Relaxed surfaces of Sr2CoAl8 (P4/mmm)

Miller indices refer to the conventional cell with roughly a = 4.3 Å, c = 11.8 Å. A slab's termination, or an adsorbate's site, needn't be the most stable one. Unless it was free, the lattice is the bulk crystal's, which may come from another functional.

A (001) slab (16 Al, 2 Co and 4 Sr atoms), relaxed in r2SCAN with the first 6 atoms held:
22
Lattice="4.3342 0 0 0 8.6683 0 0 0 24.664" pbc="T T F"
Al 2.167 0 12.186
Al 0 2.167 12.186
Al 2.167 4.334 12.186
Al 0 6.501 12.186
Co 0 0 13.465
Co 0 4.334 13.465
Al 0 1.529 6.594
Al 2.167 8.664 6.64
Al 2.167 2.371 7.853
Al 2.167 6.39 7.875
Sr 0 4.306 9.443
Sr 0 8.662 9.526
Al 2.167 2.184 10.547
Al 2.167 6.489 10.517
Al 2.167 0 14.766
Al 0 2.166 14.766
Al 2.167 4.335 14.764
Al 0 6.499 14.767
Al 2.167 2.17 16.461
Al 2.167 6.499 16.463
Sr 0 0.002 17.386
Sr 0 4.333 17.393
